Relaxed structures from a DFT study of interstitial H near the interface of amorphous Al2O3 on amorphous InGaZnO4

They can include metastable forms and reference structures, such as a clean host or a free molecule. Learned potentials proposed many of the starting structures, and made any amorphous part.

A periodic cell (Al52Ga20HIn20O158Zn20, charge -1), relaxed in r2SCAN:
271
Lattice="11 0 0 0 11 0 0 0 25.6374" pbc="T T T"
O 7.57 9.48 0.16
O 0.223 9.895 0.25
Ga 8.277 3.732 0.312
In 2.546 3.915 0.502
O 5.627 7.135 0.598
Zn 6.926 0.221 0.707
Zn 3.512 0.532 0.68
O 5.792 3.167 1.147
Ga 5.65 5.249 1.06
O 8.937 5.315 1.076
In 10.927 6.113 1.121
In 3.519 7.481 1.116
O 1.359 7.703 1.126
In 9.333 9.019 1.125
O 3.8 5.352 1.317
O 9.083 2.654 1.596
O 3.289 9.83 1.609
O 3.066 2.179 1.671
Zn 10.988 2.886 1.68
O 0.383 0.955 1.751
Zn 1.418 9.627 1.839
O 0.916 4.497 2.18
O 5.778 0.223 2.385
O 9.771 7.456 2.526
O 8.77 10.604 2.466
Ga 5.721 2.086 2.566
H 7.236 8.379 2.624
O 6.398 5.462 2.797
Zn 8.482 5.773 2.964
Ga 10.354 0.272 3.105
O 4.259 7.73 3.088
Ga 2.819 2.029 3.48
Zn 8.813 2.829 3.5
O 0.411 9.718 3.525
In 4.175 9.883 3.518
O 7.122 2.04 3.762
O 1.228 6.757 3.782
O 4.577 2.674 3.913
In 6.264 7.507 3.851
Zn 5.044 4.792 4.045
Ga 1.38 4.906 3.974
Ga 10.834 7.928 3.967
In 7.294 10.884 4.134
O 2.852 0.381 4.245
O 1.569 3.025 4.321
O 9.375 4.474 4.269
O 10.084 1.449 4.49
Zn 3.057 7.091 4.525
O 3.231 5.133 4.624
O 5.814 9.489 4.782
O 7.981 6.828 4.907
Zn 1.595 10.115 5.117
O 3.029 8.856 5.261
Ga 5.728 2.436 5.488
O 6.222 4.213 5.512
O 8.707 10.059 5.454
Zn 0.092 2.992 5.635
O 10.605 8.112 5.744
O 5.205 6.782 5.818
O 0.829 4.918 5.911
In 8.261 4.979 5.94
O 6.752 1.027 5.997
In 9.746 0.536 6.456
In 2.772 4.099 6.452
In 8.591 8.202 6.458
O 4.181 2.407 6.612
In 4.687 8.603 6.609
Zn 0.194 6.52 6.763
O 0.769 10.738 6.759
Zn 2.772 0.989 7.058
O 9.759 2.617 7.051
O 1.508 2.535 7.166
Zn 5.647 5.443 7.249
O 4.283 10.592 7.252
O 9.293 6.345 7.384
O 6.879 8.824 7.625
O 1.494 7.614 7.685
In 6.434 10.954 7.71
O 7.409 4.413 7.776
Ga 0.792 9.286 7.936
O 4.043 4.579 8.061
O 8.487 0.422 8.172
In 8.116 2.575 8.504
Ga 4.439 2.744 8.563
O 6.107 1.918 8.71
O 10.103 9.132 8.739
In 0.25 3.057 8.796
O 4.261 8.349 8.771
Zn 8.436 5.558 9.018
O 3.35 1.21 9.102
Ga 3.89 10.213 9.085
O 5.993 6.147 9.186
Zn 2.397 7.505 9.347
O 2.02 9.806 9.3
O 9.426 3.846 9.637
In 6.298 8.184 9.614
O 10.984 1.185 9.675
O 5.702 10.376 9.793
O 1.706 3.952 9.968
In 9.425 10.92 10.021
Zn 1.715 0.533 10.123
Ga 4.73 5.314 10.234
O 8.3 7.124 10.232
Ga 10.005 7.918 10.188
O 4.551 3.453 10.38
O 0.498 6.949 10.435
Zn 6.134 1.253 10.582
O 8.086 1.478 10.6
O 3.277 6.471 10.67
Ga 2.877 3.058 11.159
O 9.765 9.376 11.379
In 1.211 5.38 11.587
O 2.211 1.45 11.719
In 9.206 2.853 11.676
O 3.393 9.356 11.835
O 5.466 5.932 11.95
Ga 4.242 7.519 11.949
Zn 7.534 6.28 11.953
O 5.908 8.496 11.953
O 5.236 1.218 12.248
O 10.974 3.697 12.183
O 8.152 4.535 12.395
Zn 4.998 10.327 12.387
O 2.837 4.304 12.493
O 10.14 1.122 12.805
Ga 0.97 1.299 13.057
O 8.308 7.723 13.245
Ga 9.802 8.917 13.157
Ga 2.286 9.1 13.309
Zn 4.373 4.93 13.38
O 3.284 7.32 13.486
O 0.558 8.259 13.461
Ga 5.931 2.046 13.695
O 0.597 5.59 13.687
O 7.783 2.191 13.805
Ga 6.694 8.429 13.761
Al 0.019 3.978 13.937
O 1.541 10.758 13.893
O 5.873 3.857 13.99
Al 7.768 4.059 14.05
O 6.257 10.183 14.063
O 1.015 2.589 14.348
O 9.495 9.914 14.649
Al 0.651 6.967 14.69
In 9.305 1.045 14.794
O 9.476 3.836 14.84
O 7.475 5.566 15.038
O 3.117 9.218 15.085
O 5.734 7.596 15.21
O 4.137 5.682 15.339
Al 3.665 7.496 15.308
O 5.312 1.441 15.373
Al 1.955 10.434 15.63
O 10.219 7.226 15.664
Al 6.183 10.919 15.665
Al 5.834 5.661 15.816
O 1.998 6.764 15.758
O 3.073 3.392 15.853
Al 1.402 2.519 16.108
Al 2.488 5.046 16.113
Al 8.646 6.476 16.058
Al 9.834 8.966 16.14
O 7.819 0.288 16.227
O 2.247 0.989 16.305
O 0.698 4.256 16.339
O 10.534 1.861 16.444
Al 4.592 2.739 16.421
O 8.176 8.223 16.366
O 0.497 9.653 16.367
Al 9.84 3.566 16.672
O 5.748 4.073 16.766
O 5.528 9.741 16.788
Al 6.499 8.197 16.925
O 8.071 2.78 17.227
O 8.914 5.12 17.198
O 3.975 7.663 17.296
O 6.633 6.37 17.361
Al 7.278 4.289 17.621
O 2.743 10.158 17.707
Al 7.89 1.13 17.778
O 4.294 1.912 17.935
O 2.587 5.212 17.884
Al 4.203 9.305 17.859
O 1.534 2.531 18.096
Al 1.005 9.571 18.075
Al 2.634 1.034 18.154
Al 2.752 6.879 18.345
O 10.284 3.474 18.519
Al 1.124 4.308 18.512
O 10.16 9.07 18.491
O 1.372 7.936 18.56
O 6.478 0.511 18.651
Al 10.88 1.771 18.68
O 6.729 8.482 18.708
O 0.854 0.173 18.844
O 9.317 0.784 18.752
O 0.088 5.738 18.831
Al 7.185 6.765 19.142
Al 9.445 5.026 19.208
O 7.45 4.718 19.328
O 8.924 6.819 19.33
Al 10.684 7.414 19.25
Al 5.11 1.488 19.48
O 4.545 9.327 19.644
Al 9.468 10.264 19.64
Al 6.371 9.943 19.798
O 3.332 0.866 19.897
O 3.444 6.747 19.969
O 1.818 4.249 20.304
O 5.932 6.367 20.345
O 0.416 1.878 20.471
O 5.982 2.777 20.453
O 7.986 10.148 20.51
Al 0.957 0.166 20.728
Al 6.134 4.601 20.783
Al 4.833 7.74 20.772
O 2.055 9.732 20.845
O 5.56 0.327 20.885
O 9.755 4.697 20.938
Al 2.917 5.446 21.032
O 0.104 7.451 20.979
Al 3.743 10.446 20.961
O 10.432 10.318 21.073
Al 1.272 3.005 21.445
O 6.196 8.753 21.462
O 4.344 4.532 21.602
Al 6.58 1.635 21.826
Al 0.042 5.767 21.811
Al 1.653 8.15 21.775
O 3.601 8.252 22.026
Al 7.576 9.598 22.143
O 8.245 2.32 22.25
O 1.815 6.26 22.155
O 7.168 4.834 22.296
Al 8.856 4.182 22.389
O 0.982 0.421 22.537
O 2.655 2.439 22.481
O 0.415 3.96 22.631
O 3.849 10.929 22.768
Al 4.111 3.347 22.905
Al 10.586 10.211 22.874
O 6.963 0.081 23.01
O 9.041 9.053 22.989
O 5.583 2.38 23.122
O 9.762 5.931 23.081
Al 2.44 0.843 23.31
O 0.741 8.824 23.275
O 4.994 6.401 23.536
Al 6.549 5.734 23.707
Al 4.118 7.873 23.653
Al 9.247 7.443 23.774
Al 5.328 10.798 23.755
Al 8.686 1.706 23.874
O 9.981 0.518 24.176
O 9.296 3.525 24.198
O 7.547 7.138 24.199
O 5.337 9.092 24.249
Al 0.085 3.902 24.328
O 4.019 3.442 24.673
O 2.801 8.026 24.777
O 2.112 0.521 24.97
Al 5.687 2.614 25.012
Al 1.011 8.386 25.023
O 6.658 4.568 25.082
O 5.176 0.78 25.239
O 7.484 1.93 25.179
O 0.985 5.125 25.189
O 10.23 7.647 25.235
Al 6.532 8.202 25.217
O 0.563 2.559 25.359
Al 0.404 0.722 25.521

A periodic cell (Al52Ga20HIn20O158Zn20, charge -1), relaxed in r2SCAN:
271
Lattice="11 0 0 0 11 0 0 0 25.6374" pbc="T T T"
O 5.281 6.916 0.143
H 8.376 10.768 0.082
Ga 8.267 3.729 0.22
O 0.248 9.93 0.2
In 2.504 3.875 0.481
Zn 3.563 0.51 0.651
Zn 6.908 10.885 0.822
Ga 5.557 5.204 0.988
O 8.881 5.327 0.966
O 7.184 8.832 1.002
In 9.247 9.143 1.034
In 10.866 6.145 1.119
In 3.429 7.421 1.093
O 1.323 7.716 1.105
O 5.843 3.229 1.151
O 3.726 5.273 1.449
O 3.066 2.158 1.632
O 9.035 2.679 1.585
Zn 10.926 2.887 1.639
O 3.296 9.802 1.585
O 0.35 0.965 1.728
Zn 1.413 9.67 1.795
O 0.833 4.484 2.181
O 5.77 0.25 2.39
Ga 5.81 2.086 2.529
O 9.654 7.498 2.502
O 6.343 5.632 2.733
O 8.8 10.504 2.672
Zn 8.39 5.811 2.83
O 4.315 7.705 3.023
Ga 10.368 0.293 3.119
Ga 2.852 2.017 3.431
Zn 8.831 2.875 3.485
O 0.422 9.722 3.496
In 4.254 9.885 3.459
O 1.105 6.741 3.704
O 7.146 2.067 3.806
O 4.605 2.689 3.844
Zn 4.971 4.71 3.867
Ga 1.343 4.891 3.937
Ga 10.739 7.963 3.926
O 2.91 0.372 4.193
O 9.273 4.589 4.183
In 6.039 7.356 4.247
In 7.357 10.901 4.203
O 1.652 3.025 4.345
Zn 2.922 7.119 4.283
O 10.121 1.489 4.506
O 5.958 9.41 4.548
O 3.212 5.192 4.55
O 7.899 6.944 5.016
Zn 1.6 10.169 5.032
O 2.978 8.836 5.116
Ga 5.727 2.457 5.455
O 6.161 4.272 5.451
Zn 0.139 2.954 5.646
O 8.729 10.085 5.59
O 10.639 8.121 5.731
O 0.835 4.912 5.867
In 8.249 5.029 5.911
O 6.621 0.959 5.979
O 5.05 6.839 6.09
In 2.796 4.056 6.349
In 9.79 0.563 6.511
O 4.16 2.348 6.563
In 8.667 8.24 6.609
Zn 0.289 6.55 6.697
O 0.838 10.751 6.73
In 3.914 8.327 6.916
O 9.745 2.64 7.041
Zn 2.753 0.949 7.066
O 1.504 2.534 7.162
Zn 5.634 5.412 7.337
O 4.154 10.427 7.304
O 9.402 6.304 7.372
O 1.743 7.698 7.596
O 7.411 4.439 7.744
In 6.367 10.838 7.674
O 7.035 8.824 7.828
Ga 0.822 9.306 7.905
O 3.994 4.524 8.006
O 8.439 0.434 8.166
In 8.075 2.567 8.487
Ga 4.409 2.732 8.531
O 10.122 9.052 8.625
O 6.072 1.894 8.658
In 0.245 3.055 8.792
Zn 8.515 5.521 8.995
O 4.192 8.345 9.031
O 3.316 1.195 9.111
O 5.934 6.118 9.247
Ga 3.871 10.247 9.206
O 1.958 9.783 9.354
O 10.945 1.127 9.554
O 9.414 3.811 9.626
Zn 2.276 7.607 9.554
In 6.296 8.154 9.67
O 5.678 10.411 9.82
O 1.715 3.899 9.981
In 9.357 10.923 9.997
Zn 1.644 0.534 10.135
Ga 9.997 7.897 10.131
O 8.332 7.059 10.22
Ga 4.714 5.289 10.334
O 4.551 3.426 10.362
O 0.51 6.933 10.366
Zn 6.099 1.287 10.562
O 8.058 1.488 10.604
O 3.224 6.422 10.75
Ga 2.895 3.002 11.172
O 9.783 9.364 11.305
In 1.259 5.348 11.573
O 2.193 1.405 11.723
In 9.194 2.833 11.698
O 3.398 9.359 11.849
O 5.914 8.486 11.941
O 5.462 5.927 12.002
Zn 7.548 6.264 11.962
Ga 4.242 7.513 11.977
O 10.973 3.69 12.152
O 5.23 1.233 12.253
O 8.155 4.523 12.394
Zn 5.021 10.333 12.384
O 2.874 4.248 12.5
O 10.165 1.115 12.805
Ga 0.992 1.275 13.107
Ga 9.824 8.912 13.102
O 8.319 7.737 13.195
Ga 2.31 9.115 13.348
Zn 4.362 4.912 13.445
O 0.578 8.252 13.417
O 3.297 7.326 13.513
O 0.624 5.582 13.64
Ga 5.942 2.046 13.706
O 7.802 2.185 13.792
Ga 6.712 8.427 13.764
Al 0.037 3.973 13.904
O 5.894 3.853 14.004
O 6.273 10.186 14.045
O 1.554 10.749 13.958
Al 7.785 4.056 14.057
O 1.059 2.614 14.343
O 9.521 9.911 14.589
Al 0.68 6.953 14.653
In 9.32 1.045 14.802
O 9.508 3.836 14.822
O 7.495 5.568 15.028
O 3.143 9.214 15.105
O 5.766 7.596 15.209
Al 3.682 7.495 15.343
O 5.335 1.442 15.388
O 4.167 5.687 15.369
O 10.229 7.206 15.6
O 2.01 6.755 15.737
Al 1.989 10.415 15.715
Al 6.202 10.914 15.659
Al 5.867 5.656 15.838
O 3.103 3.41 15.887
Al 1.433 2.53 16.118
Al 8.665 6.465 16.061
Al 9.86 8.948 16.057
O 7.847 0.261 16.215
Al 2.514 5.065 16.164
O 2.272 1.003 16.319
O 8.214 8.225 16.349
O 10.571 1.865 16.416
O 0.734 4.265 16.376
O 0.492 9.625 16.398
Al 4.607 2.724 16.463
Al 9.874 3.561 16.668
O 5.777 4.063 16.787
O 5.547 9.736 16.767
Al 6.532 8.21 16.924
O 8.106 2.745 17.177
O 8.938 5.101 17.178
O 4.014 7.659 17.322
O 6.679 6.375 17.358
Al 7.326 4.243 17.618
O 2.734 10.13 17.657
Al 7.906 1.107 17.773
O 2.631 5.244 17.931
Al 4.228 9.321 17.864
O 4.292 1.884 17.968
O 1.551 2.537 18.116
Al 1.017 9.53 18.122
Al 2.631 1.018 18.187
O 10.287 3.456 18.519
Al 1.157 4.314 18.519
Al 2.868 6.888 18.468
O 6.495 0.512 18.646
O 1.435 7.893 18.601
O 10.224 9.043 18.582
O 9.344 0.764 18.734
Al 10.896 1.769 18.692
O 6.787 8.494 18.692
O 0.883 0.182 18.828
O 0.1 5.713 18.846
Al 7.217 6.796 19.126
Al 9.463 4.995 19.235
O 7.518 4.631 19.323
O 8.946 6.787 19.334
Al 10.714 7.385 19.271
Al 5.103 1.424 19.51
O 4.583 9.426 19.589
Al 9.481 10.258 19.651
Al 6.362 9.909 19.808
O 3.327 0.808 19.947
O 3.552 6.735 20.104
O 1.853 4.252 20.312
O 6.028 6.305 20.335
O 5.969 2.762 20.441
O 0.426 1.883 20.483
O 7.996 10.135 20.501
Al 0.985 0.17 20.713
Al 6.201 4.549 20.74
O 1.992 9.68 20.762
O 5.629 0.319 20.919
O 9.795 4.68 20.968
O 0.103 7.427 20.999
Al 3.724 10.284 20.986
Al 2.94 5.419 21.087
O 10.427 10.371 21.088
Al 4.979 7.489 21.19
Al 1.296 3.008 21.443
O 6.25 8.742 21.482
O 4.372 4.504 21.648
Al 6.606 1.636 21.787
Al 0.072 5.769 21.841
Al 1.642 8.16 21.76
O 3.615 8.481 22.024
Al 7.614 9.627 22.143
O 8.252 2.345 22.192
O 1.865 6.31 22.178
O 7.173 4.831 22.282
Al 8.85 4.179 22.387
O 1.055 0.375 22.517
O 2.662 2.417 22.474
O 0.535 4.029 22.639
O 3.903 10.933 22.8
Al 4.122 3.283 22.891
Al 10.613 10.238 22.866
O 7.077 0.125 23.042
O 5.09 6.708 22.974
O 9.049 9.08 23.03
O 5.558 2.278 23.112
O 9.778 5.956 23.092
Al 2.486 0.829 23.3
O 0.733 8.826 23.259
Al 6.484 5.808 23.602
Al 4.138 8.067 23.663
Al 8.663 1.688 23.811
Al 9.23 7.452 23.777
Al 5.408 10.913 23.757
O 10.046 0.592 24.103
O 9.357 3.554 24.124
O 7.512 7.164 24.192
Al 0.107 3.953 24.308
O 5.429 9.185 24.309
O 4.031 3.464 24.66
O 2.792 8.057 24.753
O 2.14 0.564 24.967
O 7.491 2.167 25.043
Al 5.728 2.654 24.993
O 6.514 4.638 24.972
Al 0.987 8.407 24.998
O 0.98 5.173 25.211
O 10.194 7.695 25.242
O 5.267 0.804 25.299
Al 6.456 8.092 25.294
O 0.597 2.607 25.355
Al 0.419 0.755 25.479

A periodic cell (Al52Ga20HIn20O158Zn20, charge -1), relaxed in HSE06:
271
Lattice="11 0 0 0 11 0 0 0 25.6374" pbc="T T T"
O 7.577 9.465 0.158
O 0.212 9.884 0.237
Ga 8.286 3.731 0.299
In 2.562 3.918 0.492
O 5.621 7.14 0.569
Zn 6.892 0.196 0.675
Zn 3.504 0.542 0.667
Ga 5.648 5.253 1.04
O 5.785 3.158 1.136
O 8.959 5.307 1.058
In 10.941 6.103 1.1
In 3.523 7.486 1.093
O 1.368 7.695 1.102
In 9.331 9.003 1.121
O 3.801 5.364 1.279
O 9.085 2.668 1.594
Zn 10.995 2.877 1.65
O 3.295 9.834 1.596
O 0.37 0.939 1.733
O 3.042 2.19 1.66
Zn 1.423 9.631 1.813
O 0.912 4.495 2.18
O 5.789 0.227 2.366
O 9.803 7.447 2.503
O 8.795 10.559 2.493
Ga 5.751 2.081 2.558
H 7.272 8.319 2.559
O 6.391 5.459 2.773
Zn 8.491 5.766 2.941
Ga 10.372 0.255 3.105
O 4.271 7.738 3.055
Ga 2.836 2.028 3.471
Zn 8.831 2.811 3.502
O 0.442 9.712 3.515
In 4.188 9.883 3.492
O 7.139 2.017 3.757
O 1.266 6.755 3.773
In 6.27 7.507 3.793
O 4.597 2.658 3.897
Ga 10.872 7.919 3.935
Zn 5.062 4.78 4.046
Ga 1.406 4.905 3.964
In 7.315 10.886 4.132
O 2.869 0.372 4.211
O 1.597 3.025 4.325
O 9.34 4.471 4.271
O 10.108 1.433 4.489
Zn 3.095 7.087 4.512
O 3.248 5.123 4.62
O 5.841 9.48 4.722
O 7.954 6.831 4.881
Zn 1.626 10.107 5.113
O 3.07 8.858 5.246
Ga 5.726 2.423 5.486
O 6.224 4.196 5.51
O 8.706 10.076 5.475
Zn 0.11 2.997 5.641
O 10.588 8.092 5.698
O 5.214 6.787 5.803
O 0.846 4.92 5.893
In 8.232 4.999 5.919
O 6.747 1.017 5.989
In 2.779 4.084 6.433
In 8.585 8.194 6.399
In 9.773 0.525 6.461
O 4.192 2.401 6.607
In 4.734 8.62 6.569
Zn 0.192 6.527 6.739
O 0.781 10.715 6.756
Zn 2.797 1.002 7.075
O 9.792 2.584 7.064
O 1.523 2.543 7.177
O 4.329 10.595 7.228
Zn 5.634 5.446 7.253
O 9.28 6.359 7.347
O 6.904 8.827 7.6
O 1.468 7.621 7.701
In 6.473 10.958 7.706
O 7.431 4.414 7.759
O 4.038 4.563 8.026
Ga 0.814 9.301 7.975
O 8.509 0.432 8.178
In 8.134 2.581 8.492
Ga 4.463 2.754 8.563
O 6.133 1.926 8.72
O 4.294 8.351 8.717
In 0.263 3.025 8.807
O 10.141 9.16 8.792
Zn 8.472 5.559 8.993
Ga 3.931 10.211 9.043
O 3.387 1.207 9.095
O 5.993 6.142 9.196
Zn 2.457 7.492 9.305
O 2.076 9.814 9.298
O 9.438 3.825 9.629
In 6.308 8.173 9.575
O 0.033 1.159 9.685
O 5.734 10.354 9.761
O 1.679 3.958 9.982
In 9.458 10.927 10.023
Zn 1.773 0.529 10.153
O 8.308 7.123 10.224
Ga 10.007 7.931 10.218
Ga 4.758 5.33 10.286
O 4.535 3.479 10.372
O 0.479 6.941 10.47
Zn 6.179 1.214 10.582
O 8.127 1.467 10.612
O 3.318 6.511 10.665
Ga 2.867 3.091 11.16
O 9.751 9.386 11.404
In 1.178 5.379 11.6
O 2.219 1.483 11.743
In 9.206 2.857 11.69
O 3.385 9.368 11.889
O 5.478 5.944 11.978
Zn 7.549 6.282 11.961
Ga 4.241 7.542 11.97
O 5.899 8.505 11.97
O 10.959 3.709 12.197
O 5.286 1.211 12.254
O 8.151 4.526 12.411
Zn 4.987 10.334 12.438
O 2.836 4.352 12.473
O 10.159 1.155 12.851
Ga 0.989 1.312 13.093
Ga 9.794 8.915 13.176
O 8.298 7.73 13.255
Ga 2.278 9.095 13.347
Zn 4.37 4.943 13.399
O 3.294 7.322 13.509
O 0.551 8.261 13.493
Ga 5.942 2.049 13.713
O 0.584 5.592 13.702
O 7.788 2.196 13.837
Ga 6.683 8.428 13.771
Al 0.01 3.98 13.947
O 1.547 10.765 13.924
O 5.873 3.858 14.003
Al 7.77 4.058 14.067
O 6.25 10.177 14.094
O 1.036 2.619 14.365
Al 0.644 6.96 14.71
O 9.491 9.916 14.663
In 9.303 1.044 14.811
O 9.48 3.849 14.86
O 7.476 5.56 15.058
O 3.101 9.207 15.114
O 5.738 7.59 15.226
Al 3.66 7.488 15.328
O 5.313 1.442 15.385
O 4.139 5.679 15.361
O 10.208 7.222 15.676
Al 1.95 10.43 15.662
Al 6.182 10.92 15.687
Al 5.836 5.654 15.829
O 1.995 6.75 15.77
O 3.076 3.391 15.879
Al 1.399 2.523 16.128
Al 2.494 5.042 16.137
Al 8.636 6.474 16.084
Al 9.831 8.959 16.142
O 7.816 0.297 16.24
O 2.239 0.991 16.322
O 10.53 1.865 16.437
Al 4.593 2.735 16.439
O 0.704 4.256 16.384
O 8.177 8.222 16.387
O 0.486 9.649 16.387
Al 9.839 3.562 16.687
O 5.751 4.069 16.781
O 5.527 9.737 16.802
Al 6.494 8.191 16.935
O 8.074 2.781 17.245
O 8.915 5.116 17.215
O 3.971 7.66 17.306
O 6.642 6.363 17.368
Al 7.282 4.289 17.63
O 2.733 10.153 17.708
Al 7.893 1.132 17.79
O 4.293 1.903 17.947
O 2.589 5.213 17.903
Al 4.197 9.302 17.862
O 1.53 2.524 18.112
Al 0.996 9.564 18.091
Al 2.63 1.03 18.165
Al 2.749 6.879 18.356
O 10.284 3.47 18.53
Al 1.115 4.308 18.503
O 10.164 9.063 18.514
O 1.37 7.931 18.573
O 6.48 0.51 18.659
Al 10.883 1.771 18.698
O 6.714 8.467 18.717
O 9.322 0.782 18.755
O 0.084 5.735 18.843
O 0.851 0.168 18.855
Al 7.184 6.756 19.149
Al 9.444 5.025 19.214
O 7.444 4.717 19.336
O 8.921 6.813 19.335
Al 10.68 7.409 19.262
Al 5.108 1.476 19.487
O 4.541 9.326 19.644
Al 9.473 10.266 19.644
Al 6.368 9.936 19.801
O 3.334 0.851 19.899
O 3.451 6.744 19.974
O 1.817 4.251 20.305
O 5.934 6.362 20.355
O 0.421 1.873 20.481
O 5.976 2.773 20.456
O 7.986 10.14 20.5
Al 0.953 0.16 20.735
Al 6.132 4.596 20.789
Al 4.838 7.738 20.769
O 2.046 9.725 20.846
O 5.562 0.323 20.888
O 9.752 4.692 20.942
Al 2.918 5.444 21.031
O 0.1 7.443 20.985
Al 3.735 10.429 20.961
O 10.426 10.321 21.079
Al 1.277 3.007 21.442
O 6.196 8.759 21.453
O 4.34 4.525 21.607
Al 6.582 1.636 21.819
Al 0.045 5.758 21.807
Al 1.648 8.144 21.773
O 3.603 8.263 22.015
O 1.817 6.262 22.148
Al 7.578 9.599 22.133
O 8.241 2.323 22.245
O 7.165 4.829 22.301
Al 8.853 4.186 22.39
O 0.978 0.411 22.539
O 2.651 2.432 22.481
O 0.422 3.963 22.625
O 3.843 10.928 22.759
Al 4.111 3.333 22.898
Al 10.582 10.205 22.875
O 6.972 0.083 23.001
O 9.037 9.047 22.981
O 5.578 2.363 23.117
O 9.764 5.925 23.076
Al 2.434 0.835 23.305
O 0.734 8.817 23.27
O 5.005 6.422 23.518
Al 4.125 7.888 23.641
Al 6.548 5.737 23.704
Al 5.33 10.81 23.728
Al 9.254 7.439 23.765
Al 8.68 1.703 23.862
O 9.97 0.511 24.163
O 9.297 3.522 24.185
O 7.554 7.136 24.188
O 5.348 9.105 24.231
Al 0.086 3.886 24.317
O 4.025 3.437 24.663
O 2.807 8.036 24.764
O 2.103 0.513 24.96
Al 5.69 2.608 25.006
Al 1.01 8.384 25.013
O 6.659 4.576 25.084
O 5.175 0.776 25.222
O 7.483 1.935 25.167
O 0.993 5.091 25.191
O 10.234 7.64 25.225
Al 6.535 8.2 25.194
O 0.545 2.538 25.34
Al 0.393 0.71 25.506
